Relaxed structures from a DFT study of an adlayer of CHC on Si-terminated C49-TiSi2(021) (axes a < c < b)

They can include metastable forms and reference structures, such as a clean host or a free molecule. Learned potentials proposed many of the starting structures, and made any amorphous part.

A slab (C22H11Si60Ti30), relaxed in rev-vdW-DF2 with the first 50 atoms held:
123
Lattice="11.7086 0 0 -1.6479 11.592 0 0 0 27.5" pbc="T T F"
Si 1.822 2.099 6
Si 10.859 4.418 6
Si 8.188 6.736 6
Si 5.517 9.055 6
Si 2.845 11.373 6
Si 8.806 2.053 6.371
Si 6.135 4.371 6.371
Si 3.464 6.689 6.371
Si 0.793 9.008 6.371
Si 9.83 11.326 6.371
Ti 7.108 0.096 7.026
Ti 4.437 2.414 7.026
Ti 1.766 4.732 7.026
Ti -0.906 7.051 7.026
Ti 8.132 9.369 7.026
Ti 11.299 2.226 7.299
Ti 8.627 4.544 7.299
Ti 5.956 6.863 7.299
Ti 3.285 9.181 7.299
Ti 0.614 11.499 7.299
Si 9.6 0.269 7.954
Si 6.929 2.587 7.954
Si 4.258 4.906 7.954
Si 1.586 7.224 7.954
Si -1.085 9.543 7.954
Si 4.876 0.222 8.325
Si 2.205 2.541 8.325
Si -0.466 4.859 8.325
Si 8.571 7.177 8.325
Si 5.9 9.496 8.325
Si 0.732 0.844 9.162
Si 9.77 3.162 9.162
Si 7.098 5.481 9.162
Si 4.427 7.799 9.162
Si 1.756 10.117 9.162
Si 7.717 0.797 9.533
Si 5.045 3.115 9.533
Si 2.374 5.434 9.533
Si -0.297 7.752 9.533
Si 8.74 10.07 9.533
Ti 3.347 1.158 10.188
Ti 0.676 3.477 10.188
Ti 9.713 5.795 10.188
Ti 7.042 8.114 10.188
Ti 4.371 10.432 10.188
Ti 10.209 0.97 10.46
Ti 7.538 3.289 10.46
Ti 4.866 5.607 10.46
Ti 2.195 7.926 10.46
Ti -0.476 10.244 10.46
Si 5.845 1.306 11.102
Si 3.148 3.621 11.149
Si 0.464 5.993 11.092
Si 9.522 8.31 11.163
Si 6.864 10.613 11.175
Si 1.102 1.292 11.538
Si 10.189 3.612 11.537
Si 7.494 5.94 11.488
Si 4.856 8.237 11.478
Si 2.213 10.601 11.523
Si 3.333 6.569 12.285
Si 6.052 4.279 12.366
Si 0.796 8.986 12.432
Si 9.767 11.213 12.422
Si 8.733 2 12.48
Si 3.92 1.797 12.631
Si 1.309 4.25 12.672
Si 10.304 6.457 12.665
Si 7.569 8.779 12.672
Si 4.92 11.138 12.661
Ti 8.566 4.546 13.345
Ti 5.963 6.816 13.333
Ti 3.416 9.1 13.332
Ti 0.575 11.414 13.37
Ti 6.364 2.034 13.526
Ti 11.203 2.167 13.493
Ti 3.837 4.354 13.522
Ti 1.036 6.786 13.467
Ti 10.178 8.918 13.69
Ti 7.445 11.333 13.666
C 1.235 3.287 14.321
Si 3.559 6.726 14.608
Si 2.654 2.156 14.686
Si 8.504 7.057 14.675
Si 6.463 4.582 14.884
Si -0.707 5.327 14.936
C 8.697 9.611 14.865
C 10.845 0.685 15.025
C 7.814 1.034 15.007
C 5.262 3.193 14.958
Si 6.051 9.004 15.021
Si 1.403 9.276 15.006
Si 8.976 2.482 15.101
C 0.05 8.061 15.117
C 0.248 3.766 15.224
Si 3.699 11.184 15.17
C 9.186 5.415 15.285
Si -1.276 10.934 15.267
C 6.765 7.324 15.399
C 4.312 9.466 15.417
C 1.842 11.046 15.362
C 2.396 0.448 15.463
C 3.984 3.189 15.516
C 3.232 8.446 15.498
C 7.54 10.054 15.49
C 6.565 0.96 15.617
C 8.347 4.24 15.617
C 5.985 6.193 15.692
C 0.217 6.788 15.652
C 10.482 1.724 15.846
H 0.342 3.455 16.272
H 6.268 1.623 16.441
H 3.695 3.817 16.375
H 5.145 6.242 16.402
H 0.975 6.548 16.419
H 1.954 0.588 16.464
H 2.796 8.222 16.492
H 7.543 10.554 16.467
H 7.891 4.181 16.624
H 10.955 1.939 16.813
C -1.132 10.483 17.058
C -1.089 10.189 18.24
H -1.054 9.918 19.276

A slab (C24H12Si60Ti30), relaxed in rev-vdW-DF2 with the first 50 atoms held:
126
Lattice="11.7086 0 0 -1.6479 11.592 0 0 0 27.5" pbc="T T F"
Si 1.822 2.099 6
Si 10.859 4.418 6
Si 8.188 6.736 6
Si 5.517 9.055 6
Si 2.845 11.373 6
Si 8.806 2.053 6.371
Si 6.135 4.371 6.371
Si 3.464 6.689 6.371
Si 0.793 9.008 6.371
Si 9.83 11.326 6.371
Ti 7.108 0.096 7.026
Ti 4.437 2.414 7.026
Ti 1.766 4.732 7.026
Ti -0.906 7.051 7.026
Ti 8.132 9.369 7.026
Ti 11.299 2.226 7.299
Ti 8.627 4.544 7.299
Ti 5.956 6.863 7.299
Ti 3.285 9.181 7.299
Ti 0.614 11.499 7.299
Si 9.6 0.269 7.954
Si 6.929 2.587 7.954
Si 4.258 4.906 7.954
Si 1.586 7.224 7.954
Si -1.085 9.543 7.954
Si 4.876 0.222 8.325
Si 2.205 2.541 8.325
Si -0.466 4.859 8.325
Si 8.571 7.177 8.325
Si 5.9 9.496 8.325
Si 0.732 0.844 9.162
Si 9.77 3.162 9.162
Si 7.098 5.481 9.162
Si 4.427 7.799 9.162
Si 1.756 10.117 9.162
Si 7.717 0.797 9.533
Si 5.045 3.115 9.533
Si 2.374 5.434 9.533
Si -0.297 7.752 9.533
Si 8.74 10.07 9.533
Ti 3.347 1.158 10.188
Ti 0.676 3.477 10.188
Ti 9.713 5.795 10.188
Ti 7.042 8.114 10.188
Ti 4.371 10.432 10.188
Ti 10.209 0.97 10.46
Ti 7.538 3.289 10.46
Ti 4.866 5.607 10.46
Ti 2.195 7.926 10.46
Ti -0.476 10.244 10.46
Si 3.18 3.663 11.137
Si 9.535 8.281 11.123
Si 5.832 1.313 11.159
Si 0.503 5.964 11.16
Si 6.827 10.591 11.154
Si 1.143 1.326 11.513
Si 10.19 3.6 11.506
Si 7.558 5.932 11.503
Si 4.832 8.243 11.504
Si 2.163 10.566 11.496
Si 8.704 1.916 12.293
Si 0.692 8.916 12.349
Si 6.133 4.335 12.42
Si 9.746 11.285 12.432
Si 3.433 6.641 12.498
Si 3.892 1.882 12.635
Si 7.619 8.774 12.65
Si 1.272 4.2 12.701
Si 10.292 6.449 12.666
Si 4.876 11.078 12.706
Ti 6.025 6.809 13.303
Ti 0.609 11.44 13.302
Ti 8.718 4.459 13.4
Ti 3.24 9.091 13.36
Ti 11.253 2.199 13.457
Ti 6.427 2.11 13.583
Ti 3.872 4.387 13.57
Ti 1.089 6.713 13.618
Ti 10.087 9.006 13.556
Ti 7.391 11.278 13.605
Si 8.848 2.099 14.65
Si 8.781 6.777 14.665
C 10.08 3.382 14.839
Si 1.04 9.149 14.762
C -0.237 7.758 14.928
Si 3.368 11.305 14.947
Si -1.48 11.507 14.863
C 7.679 0.737 14.97
Si 2.805 2.06 14.978
C 5.34 3.21 15.006
C 2.959 5.77 15.026
Si 6.403 8.935 15.025
C 8.931 10.19 15.013
Si 0.552 4.338 15.122
C 7.065 7.231 15.187
C 3.278 0.287 15.302
Si 6.84 4.361 15.283
C 4.573 8.633 15.284
C 1.055 2.531 15.368
C 10.197 7.734 15.503
C 3.461 9.528 15.545
C 0.624 10.84 15.528
C 6.415 0.795 15.557
C 4.099 3.302 15.596
C 10.471 4.454 15.585
C 1.717 5.687 15.639
C 7.685 10.217 15.63
C 0.094 1.539 15.713
C 6.123 6.157 15.662
Si 4.314 6.842 15.802
H 6.218 1.418 16.439
H 10.988 1.772 16.41
H 9.936 8.305 16.405
H 2.85 9.318 16.439
H 3.875 3.869 16.511
H 9.961 4.838 16.476
H 1.453 6.276 16.533
H 0.033 10.836 16.462
H 7.428 10.851 16.489
H 6.216 6.011 16.761
C 7.478 3.83 16.952
C 3.907 6.843 17.604
C 7.948 3.463 18.018
C 3.605 6.878 18.784
H 8.345 3.141 18.96
H 3.353 6.904 19.825

A slab (C24H12Si60Ti30), relaxed in rev-vdW-DF2 with the first 50 atoms held:
126
Lattice="11.7086 0 0 -1.6479 11.592 0 0 0 27.5" pbc="T T F"
Si 1.822 2.099 6
Si 10.859 4.418 6
Si 8.188 6.736 6
Si 5.517 9.055 6
Si 2.845 11.373 6
Si 8.806 2.053 6.371
Si 6.135 4.371 6.371
Si 3.464 6.689 6.371
Si 0.793 9.008 6.371
Si 9.83 11.326 6.371
Ti 7.108 0.096 7.026
Ti 4.437 2.414 7.026
Ti 1.766 4.732 7.026
Ti -0.906 7.051 7.026
Ti 8.132 9.369 7.026
Ti 11.299 2.226 7.299
Ti 8.627 4.544 7.299
Ti 5.956 6.863 7.299
Ti 3.285 9.181 7.299
Ti 0.614 11.499 7.299
Si 9.6 0.269 7.954
Si 6.929 2.587 7.954
Si 4.258 4.906 7.954
Si 1.586 7.224 7.954
Si -1.085 9.543 7.954
Si 4.876 0.222 8.325
Si 2.205 2.541 8.325
Si -0.466 4.859 8.325
Si 8.571 7.177 8.325
Si 5.9 9.496 8.325
Si 0.732 0.844 9.162
Si 9.77 3.162 9.162
Si 7.098 5.481 9.162
Si 4.427 7.799 9.162
Si 1.756 10.117 9.162
Si 7.717 0.797 9.533
Si 5.045 3.115 9.533
Si 2.374 5.434 9.533
Si -0.297 7.752 9.533
Si 8.74 10.07 9.533
Ti 3.347 1.158 10.188
Ti 0.676 3.477 10.188
Ti 9.713 5.795 10.188
Ti 7.042 8.114 10.188
Ti 4.371 10.432 10.188
Ti 10.209 0.97 10.46
Ti 7.538 3.289 10.46
Ti 4.866 5.607 10.46
Ti 2.195 7.926 10.46
Ti -0.476 10.244 10.46
Si 5.826 1.304 11.101
Si 3.184 3.579 11.089
Si 0.453 5.998 11.121
Si 9.546 8.313 11.201
Si 6.873 10.622 11.161
Si 1.06 1.301 11.536
Si 10.138 3.603 11.531
Si 7.503 5.949 11.493
Si 4.865 8.249 11.459
Si 2.215 10.599 11.513
Si 0.672 8.98 12.257
Si 8.646 1.993 12.443
Si 6.109 4.285 12.363
Si 3.443 6.549 12.39
Si 9.758 11.241 12.465
Si 3.865 1.742 12.638
Si 1.253 4.05 12.678
Si 10.296 6.427 12.715
Si 7.613 8.787 12.668
Si 4.937 11.097 12.668
Ti 3.394 9.043 13.308
Ti 0.56 11.412 13.295
Ti 8.568 4.572 13.393
C 2.331 5.38 13.43
Ti 5.968 6.884 13.363
Ti 6.277 1.989 13.535
Ti 11.021 2.173 13.531
Ti 3.945 4.175 13.5
Ti 1.116 6.936 13.512
Ti 7.392 11.357 13.684
Ti 10.105 8.95 13.833
C 1.012 3.192 14.377
C -0.703 6.945 14.522
Si 5.895 9.258 14.543
Si 1.139 9.26 14.561
Si 2.472 2.112 14.77
C 2.61 5.634 14.839
Si 8.326 7.051 14.813
Si 10.62 5.162 14.86
C 8.579 9.585 14.94
C 7.684 1.034 15.024
C 5.16 3.133 15.016
Si 6.257 4.621 14.996
C 10.711 0.762 15.142
Si 8.814 2.49 15.091
Si 3.935 6.851 15.081
Si 3.5 11.301 15.061
C -0.022 7.979 15.246
C 0.16 3.86 15.284
C 2.122 0.427 15.367
C 4.252 9.64 15.364
Si -1.242 11.178 15.436
C 8.937 5.382 15.501
C 5.637 6.277 15.531
C 7.404 10.051 15.459
C 1.614 11.07 15.536
C 6.444 0.983 15.635
C 3.877 3.068 15.561
H 2.04 5.132 15.624
C 6.598 7.37 15.562
C 8.022 4.241 15.686
C 3.407 8.536 15.652
C 10.3 1.8 15.944
H -0.044 7.912 16.343
H 0.266 3.621 16.352
H 3.593 3.731 16.392
H 6.531 8.054 16.419
H 2.595 8.61 16.393
H 6.167 1.617 16.488
H 7.243 10.385 16.491
H 1.543 10.538 16.511
H 7.77 3.915 16.714
H 10.77 2.077 16.896
C -1.185 10.47 17.144
C -1.131 10.004 18.27
H -1.104 9.601 19.262

A slab (C24H12Si60Ti30), relaxed in rev-vdW-DF2 with the first 50 atoms held:
126
Lattice="11.7086 0 0 -1.6479 11.592 0 0 0 27.5" pbc="T T F"
Si 1.822 2.099 6
Si 10.859 4.418 6
Si 8.188 6.736 6
Si 5.517 9.055 6
Si 2.845 11.373 6
Si 8.806 2.053 6.371
Si 6.135 4.371 6.371
Si 3.464 6.689 6.371
Si 0.793 9.008 6.371
Si 9.83 11.326 6.371
Ti 7.108 0.096 7.026
Ti 4.437 2.414 7.026
Ti 1.766 4.732 7.026
Ti -0.906 7.051 7.026
Ti 8.132 9.369 7.026
Ti 11.299 2.226 7.299
Ti 8.627 4.544 7.299
Ti 5.956 6.863 7.299
Ti 3.285 9.181 7.299
Ti 0.614 11.499 7.299
Si 9.6 0.269 7.954
Si 6.929 2.587 7.954
Si 4.258 4.906 7.954
Si 1.586 7.224 7.954
Si -1.085 9.543 7.954
Si 4.876 0.222 8.325
Si 2.205 2.541 8.325
Si -0.466 4.859 8.325
Si 8.571 7.177 8.325
Si 5.9 9.496 8.325
Si 0.732 0.844 9.162
Si 9.77 3.162 9.162
Si 7.098 5.481 9.162
Si 4.427 7.799 9.162
Si 1.756 10.117 9.162
Si 7.717 0.797 9.533
Si 5.045 3.115 9.533
Si 2.374 5.434 9.533
Si -0.297 7.752 9.533
Si 8.74 10.07 9.533
Ti 3.347 1.158 10.188
Ti 0.676 3.477 10.188
Ti 9.713 5.795 10.188
Ti 7.042 8.114 10.188
Ti 4.371 10.432 10.188
Ti 10.209 0.97 10.46
Ti 7.538 3.289 10.46
Ti 4.866 5.607 10.46
Ti 2.195 7.926 10.46
Ti -0.476 10.244 10.46
Si 5.831 1.333 11.148
Si 6.847 10.6 11.145
Si 3.17 3.647 11.186
Si 0.498 5.992 11.196
Si 9.526 8.261 11.16
Si 1.116 1.323 11.522
Si 10.148 3.561 11.494
Si 7.545 5.89 11.481
Si 4.882 8.285 11.505
Si 2.143 10.575 11.478
Si 3.429 6.597 12.314
Si 8.706 1.932 12.433
Si 6.11 4.318 12.447
Si 0.71 8.994 12.437
Si 9.68 11.258 12.365
Si 4.918 11.062 12.624
Si 3.883 1.785 12.681
Si 7.57 8.778 12.658
Si 1.218 4.136 12.771
Si 10.318 6.404 12.787
Ti 6.035 6.799 13.232
Ti 3.287 9.141 13.289
Ti 0.54 11.414 13.286
Ti 8.682 4.421 13.414
Ti 11.201 2.135 13.46
Ti 6.362 2.086 13.613
Ti 3.782 4.307 13.636
Ti 9.975 8.993 13.576
Ti 7.32 11.265 13.644
Ti 1.179 6.87 13.652
C 1.706 4.938 14.454
Si 3.937 6.875 14.643
C -0.551 7.302 14.562
Si 3.229 11.363 14.601
Si 8.531 6.618 14.677
Si 10.029 11.342 14.773
C 9.843 3.077 14.909
C 7.595 0.756 15.026
C 5.189 3.084 15.008
C 8.746 10.02 14.99
Si 2.64 1.896 15.076
Si 0.281 3.98 15.07
Si 6.66 4.285 15.249
C 2.597 5.765 15.205
Si 6.225 8.805 15.163
C 3.16 0.124 15.284
C 6.875 7.104 15.337
C 10.022 7.561 15.331
C 4.373 8.556 15.302
Si 1.45 8.853 15.416
C 6.259 0.664 15.476
C 0.873 2.294 15.484
C 10.228 4.315 15.46
C 5.923 6.028 15.472
C 3.28 9.485 15.525
C 0.64 10.588 15.523
C 3.948 3.118 15.622
C 7.515 10.101 15.645
Si 8.476 2.201 15.742
C -0.069 1.266 15.754
H 2.487 5.709 16.299
H 5.228 6.078 16.335
H -0.09 10.695 16.341
H 5.944 1.183 16.395
H 9.799 4.749 16.373
H 10.089 7.957 16.352
H 3.385 10.123 16.419
H 10.819 1.439 16.466
H 3.727 3.735 16.505
H 7.318 10.762 16.5
C 7.323 3.558 16.805
C 1.197 8.07 17.073
C 8.098 2.753 17.483
C 1.009 7.541 18.156
H 8.292 2.511 18.53
H 0.847 7.089 19.114

A slab (C30H15Si60Ti30), relaxed in rev-vdW-DF2 with the first 50 atoms held:
135
Lattice="11.7086 0 0 -1.6479 11.592 0 0 0 27.5" pbc="T T F"
Si 1.822 2.099 6
Si 10.859 4.418 6
Si 8.188 6.736 6
Si 5.517 9.055 6
Si 2.845 11.373 6
Si 8.806 2.053 6.371
Si 6.135 4.371 6.371
Si 3.464 6.689 6.371
Si 0.793 9.008 6.371
Si 9.83 11.326 6.371
Ti 7.108 0.096 7.026
Ti 4.437 2.414 7.026
Ti 1.766 4.732 7.026
Ti -0.906 7.051 7.026
Ti 8.132 9.369 7.026
Ti 11.299 2.226 7.299
Ti 8.627 4.544 7.299
Ti 5.956 6.863 7.299
Ti 3.285 9.181 7.299
Ti 0.614 11.499 7.299
Si 9.6 0.269 7.954
Si 6.929 2.587 7.954
Si 4.258 4.906 7.954
Si 1.586 7.224 7.954
Si -1.085 9.543 7.954
Si 4.876 0.222 8.325
Si 2.205 2.541 8.325
Si -0.466 4.859 8.325
Si 8.571 7.177 8.325
Si 5.9 9.496 8.325
Si 0.732 0.844 9.162
Si 9.77 3.162 9.162
Si 7.098 5.481 9.162
Si 4.427 7.799 9.162
Si 1.756 10.117 9.162
Si 7.717 0.797 9.533
Si 5.045 3.115 9.533
Si 2.374 5.434 9.533
Si -0.297 7.752 9.533
Si 8.74 10.07 9.533
Ti 3.347 1.158 10.188
Ti 0.676 3.477 10.188
Ti 9.713 5.795 10.188
Ti 7.042 8.114 10.188
Ti 4.371 10.432 10.188
Ti 10.209 0.97 10.46
Ti 7.538 3.289 10.46
Ti 4.866 5.607 10.46
Ti 2.195 7.926 10.46
Ti -0.476 10.244 10.46
Si 5.826 1.315 11.132
Si 3.212 3.616 11.138
Si 0.454 5.995 11.134
Si 9.532 8.301 11.185
Si 6.867 10.582 11.215
Si 4.833 8.241 11.434
Si 1.041 1.294 11.522
Si 10.152 3.566 11.505
Si 7.541 5.976 11.544
Si 2.222 10.628 11.511
Si 0.693 8.983 12.252
Si 8.623 1.92 12.405
Si 6.156 4.291 12.35
Si 9.731 11.212 12.446
Si 3.418 6.587 12.453
Si 3.853 1.814 12.673
Si 1.251 4.066 12.699
Si 10.26 6.404 12.696
Si 7.609 8.648 12.739
Si 4.893 11.099 12.667
Ti 8.594 4.434 13.321
Ti 5.834 6.8 13.314
Ti 3.363 9.073 13.261
Ti 0.538 11.438 13.252
Ti 10.974 2.111 13.479
C 2.364 5.36 13.498
Ti 1.115 6.927 13.546
Ti 6.253 2.043 13.586
Ti 4.103 4.315 13.689
Ti 10.165 8.921 13.728
Ti 7.357 11.266 13.746
C 0.9 3.171 14.349
C -0.755 6.94 14.467
Si 5.742 9.017 14.629
Si 1.072 9.269 14.555
Si 2.378 2.103 14.738
C 8.403 9.112 14.698
Si 10.52 5.181 14.806
Si 8.704 2.375 14.95
C 2.46 5.517 14.929
C 7.583 0.893 14.977
C 10.601 0.642 15.075
Si 3.419 11.128 15.1
C 5.101 2.985 15.176
C -0.015 3.798 15.239
C -0.094 7.977 15.212
C 2.063 0.407 15.324
C 8.751 5.409 15.253
C 5.398 5.96 15.348
C 7.28 9.813 15.319
C 4.114 9.443 15.423
Si -1.283 11.147 15.368
C 6.289 7.183 15.503
Si 8.195 7.187 15.542
C 6.344 0.821 15.613
C 3.777 2.987 15.61
C 7.977 4.199 15.646
H 1.794 4.925 15.558
C 1.533 11.015 15.561
C 3.299 8.346 15.739
C 10.176 1.703 15.85
Si 3.68 6.503 15.859
Si 6.119 4.34 15.983
H 0.067 3.541 16.304
H -0.138 7.92 16.31
H 6.006 7.735 16.422
H 2.414 8.532 16.378
H 7.325 10.045 16.393
H 6.106 1.428 16.496
H 3.489 3.504 16.543
H 8.393 3.781 16.596
H 1.423 10.556 16.569
H 10.632 1.999 16.804
C -1.222 10.531 17.104
C 8.656 7.481 17.295
C 3.27 6.157 17.626
C 6.025 4.144 17.812
C -1.059 10.21 18.268
C 8.854 7.458 18.497
C 2.927 5.979 18.78
C 6.049 3.913 19.007
H -0.946 9.914 19.291
H 9.021 7.454 19.555
H 2.648 5.807 19.8
H 6.051 3.727 20.062

A slab (C30H15Si60Ti30), relaxed in rev-vdW-DF2 with the first 50 atoms held:
135
Lattice="11.7086 0 0 -1.6479 11.592 0 0 0 27.5" pbc="T T F"
Si 1.822 2.099 6
Si 10.859 4.418 6
Si 8.188 6.736 6
Si 5.517 9.055 6
Si 2.845 11.373 6
Si 8.806 2.053 6.371
Si 6.135 4.371 6.371
Si 3.464 6.689 6.371
Si 0.793 9.008 6.371
Si 9.83 11.326 6.371
Ti 7.108 0.096 7.026
Ti 4.437 2.414 7.026
Ti 1.766 4.732 7.026
Ti -0.906 7.051 7.026
Ti 8.132 9.369 7.026
Ti 11.299 2.226 7.299
Ti 8.627 4.544 7.299
Ti 5.956 6.863 7.299
Ti 3.285 9.181 7.299
Ti 0.614 11.499 7.299
Si 9.6 0.269 7.954
Si 6.929 2.587 7.954
Si 4.258 4.906 7.954
Si 1.586 7.224 7.954
Si -1.085 9.543 7.954
Si 4.876 0.222 8.325
Si 2.205 2.541 8.325
Si -0.466 4.859 8.325
Si 8.571 7.177 8.325
Si 5.9 9.496 8.325
Si 0.732 0.844 9.162
Si 9.77 3.162 9.162
Si 7.098 5.481 9.162
Si 4.427 7.799 9.162
Si 1.756 10.117 9.162
Si 7.717 0.797 9.533
Si 5.045 3.115 9.533
Si 2.374 5.434 9.533
Si -0.297 7.752 9.533
Si 8.74 10.07 9.533
Ti 3.347 1.158 10.188
Ti 0.676 3.477 10.188
Ti 9.713 5.795 10.188
Ti 7.042 8.114 10.188
Ti 4.371 10.432 10.188
Ti 10.209 0.97 10.46
Ti 7.538 3.289 10.46
Ti 4.866 5.607 10.46
Ti 2.195 7.926 10.46
Ti -0.476 10.244 10.46
Si 5.834 1.33 11.126
Si 3.206 3.609 11.12
Si 0.441 5.989 11.113
Si 9.539 8.296 11.191
Si 6.855 10.606 11.21
Si 4.851 8.286 11.445
Si 1.036 1.26 11.538
Si 10.153 3.565 11.507
Si 7.551 5.965 11.529
Si 2.201 10.618 11.495
Si 0.676 8.965 12.266
Si 8.632 1.914 12.423
Si 6.166 4.331 12.414
Si 3.418 6.615 12.415
Si 9.699 11.175 12.474
Si 4.883 11.131 12.631
Si 3.875 1.804 12.659
Si 1.267 4.119 12.671
Si 10.236 6.392 12.701
Si 7.638 8.671 12.751
Ti 5.826 6.832 13.243
Ti 3.331 9.141 13.245
Ti 8.607 4.407 13.346
Ti 0.583 11.39 13.313
Ti 11.011 2.107 13.475
C 2.387 5.407 13.471
Ti 1.071 6.899 13.492
Ti 6.269 2.057 13.604
Ti 4.046 4.262 13.602
Ti 10.171 8.913 13.719
Ti 7.298 11.26 13.769
C 0.954 3.204 14.3
C -0.791 6.933 14.454
C 8.131 8.382 14.619
Si 1.121 9.241 14.597
Si 2.458 2.213 14.7
Si 10.58 5.155 14.797
C 2.533 5.609 14.897
C 10.641 0.588 15.045
C 7.623 0.862 15.03
Si 8.787 2.296 15.002
Si 5.576 8.906 15.025
Si 3.389 11.356 15.046
C 5.169 3.207 15.218
C 0.057 3.8 15.215
C -0.062 7.932 15.187
C 7.303 9.531 15.233
C 2.092 0.557 15.334
C 8.858 5.216 15.328
C 5.335 7.024 15.268
C 3.941 9.639 15.35
Si -1.201 11.192 15.342
C 2.876 8.654 15.542
C 1.555 11.237 15.545
C 6.38 0.93 15.646
C 3.843 3.129 15.63
H 1.906 5.021 15.574
Si 3.546 6.893 15.728
C 8.139 3.989 15.754
Si 8.106 6.849 15.755
C 10.264 1.647 15.852
Si 6.337 4.341 16.204
C 6.312 6.276 16.174
H 7.615 9.874 16.233
H 0.152 3.534 16.276
H -0.086 7.84 16.285
H 2.238 8.81 16.44
H 6.166 1.55 16.526
H 1.423 10.631 16.464
H 3.506 3.63 16.553
H 8.607 3.585 16.685
H 10.774 1.937 16.781
C -1.116 10.52 17.052
H 6.13 6.53 17.239
C 8.819 7.288 17.397
C 3.376 6.466 17.517
C 6.167 3.81 17.963
C -0.977 10.168 18.211
C 9.22 7.327 18.547
C 3.298 6.17 18.696
C 6.072 3.387 19.101
H -0.882 9.855 19.23
H 9.566 7.373 19.559
H 3.243 5.903 19.732
H 5.99 3.019 20.104

A slab (C40H20Si60Ti30), relaxed in rev-vdW-DF2 with the first 50 atoms held:
150
Lattice="11.7086 0 0 -1.6479 11.592 0 0 0 27.5" pbc="T T F"
Si 1.822 2.099 6
Si 10.859 4.418 6
Si 8.188 6.736 6
Si 5.517 9.055 6
Si 2.845 11.373 6
Si 8.806 2.053 6.371
Si 6.135 4.371 6.371
Si 3.464 6.689 6.371
Si 0.793 9.008 6.371
Si 9.83 11.326 6.371
Ti 7.108 0.096 7.026
Ti 4.437 2.414 7.026
Ti 1.766 4.732 7.026
Ti -0.906 7.051 7.026
Ti 8.132 9.369 7.026
Ti 11.299 2.226 7.299
Ti 8.627 4.544 7.299
Ti 5.956 6.863 7.299
Ti 3.285 9.181 7.299
Ti 0.614 11.499 7.299
Si 9.6 0.269 7.954
Si 6.929 2.587 7.954
Si 4.258 4.906 7.954
Si 1.586 7.224 7.954
Si -1.085 9.543 7.954
Si 4.876 0.222 8.325
Si 2.205 2.541 8.325
Si -0.466 4.859 8.325
Si 8.571 7.177 8.325
Si 5.9 9.496 8.325
Si 0.732 0.844 9.162
Si 9.77 3.162 9.162
Si 7.098 5.481 9.162
Si 4.427 7.799 9.162
Si 1.756 10.117 9.162
Si 7.717 0.797 9.533
Si 5.045 3.115 9.533
Si 2.374 5.434 9.533
Si -0.297 7.752 9.533
Si 8.74 10.07 9.533
Ti 3.347 1.158 10.188
Ti 0.676 3.477 10.188
Ti 9.713 5.795 10.188
Ti 7.042 8.114 10.188
Ti 4.371 10.432 10.188
Ti 10.209 0.97 10.46
Ti 7.538 3.289 10.46
Ti 4.866 5.607 10.46
Ti 2.195 7.926 10.46
Ti -0.476 10.244 10.46
Si 6.851 10.657 11.127
Si 5.813 1.3 11.212
Si 3.168 3.628 11.197
Si 0.518 5.963 11.215
Si 9.564 8.26 11.22
Si 1.118 1.285 11.471
Si 10.125 3.563 11.463
Si 7.498 5.937 11.513
Si 4.896 8.336 11.525
Si 2.144 10.598 11.521
Si 8.701 1.897 12.31
Si 6.076 4.239 12.32
Si 3.504 6.643 12.311
Si 9.723 11.21 12.341
Si 0.679 8.933 12.461
Si 7.565 8.863 12.541
Si 1.182 4.094 12.738
Si 5.011 10.993 12.687
Si 3.866 1.811 12.787
Si 10.163 6.22 12.778
Ti 11.217 2.084 13.257
Ti 8.512 4.346 13.349
Ti 5.944 6.787 13.326
Ti 3.308 9.212 13.31
Ti 0.512 11.507 13.352
Ti 3.92 4.373 13.627
Ti 6.572 1.847 13.719
Ti 1.476 6.638 13.653
Ti 7.5 11.413 13.656
Ti 9.919 9.11 13.78
C 0.084 8.217 14.149
C -0.741 7.058 14.188
C 7.133 8.507 14.309
C 1.89 4.808 14.443
C 4.556 2.585 14.492
C 7.322 3.525 14.802
Si 10.426 3.978 14.883
C 4.901 5.725 14.912
C -0.64 10.824 14.902
C 2.586 8.139 14.987
Si 2.62 11.325 15.031
C 7.48 0.612 15.123
C 10.358 1.095 15.14
Si 1.591 1.995 15.088
C 8.382 8.135 15.053
Si 8.077 6.286 15.188
H 10.713 6.681 15.188
C 4.858 1.504 15.307
C 2.285 3.756 15.257
C 11.304 2.232 15.359
Si 5.731 9.164 15.379
Si 5.8 4.186 15.534
C 3.968 8.455 15.53
Si 9.377 10.989 15.535
C 8.615 3.469 15.55
C 6.18 6.115 15.576
Si 1.008 8.837 15.626
C 0.651 10.654 15.554
Si 3.488 6.638 15.663
C 6.126 10.964 15.65
Si 8.773 1.667 15.95
H 8.424 8.521 16.089
H 5.21 1.673 16.332
H 2.69 3.972 16.259
C -0.501 4.829 16.291
H -0.286 2.527 16.412
H 8.602 4.083 16.468
H 6.036 6.759 16.455
H 3.825 9.036 16.459
H 0.702 11.171 16.523
H 6.699 10.927 16.601
C 3.066 10.871 16.8
C 1.877 1.563 16.88
C 8.526 6.041 16.988
C 6.144 8.698 17.146
C 0.364 8.269 17.233
C 5.481 3.723 17.267
C 0.091 5.103 17.317
C 9.225 10.592 17.306
C 3.183 6.262 17.412
C 8.77 1.594 17.785
C 3.344 10.748 17.982
C 2.038 1.465 18.085
H 0.641 5.407 18.182
C 8.607 5.979 18.203
C -0.152 8.1 18.32
C 6.255 8.498 18.342
C 5.447 3.364 18.428
C 9.124 10.355 18.495
C 3.178 6.045 18.608
C 8.755 1.674 18.999
H 3.627 10.594 19.004
H 2.187 1.332 19.137
H 8.711 5.88 19.264
H -0.631 7.915 19.26
H 5.406 3.033 19.446
H 6.382 8.282 19.383
H 9.017 10.154 19.54
H 3.168 5.841 19.66
H 8.757 1.723 20.069
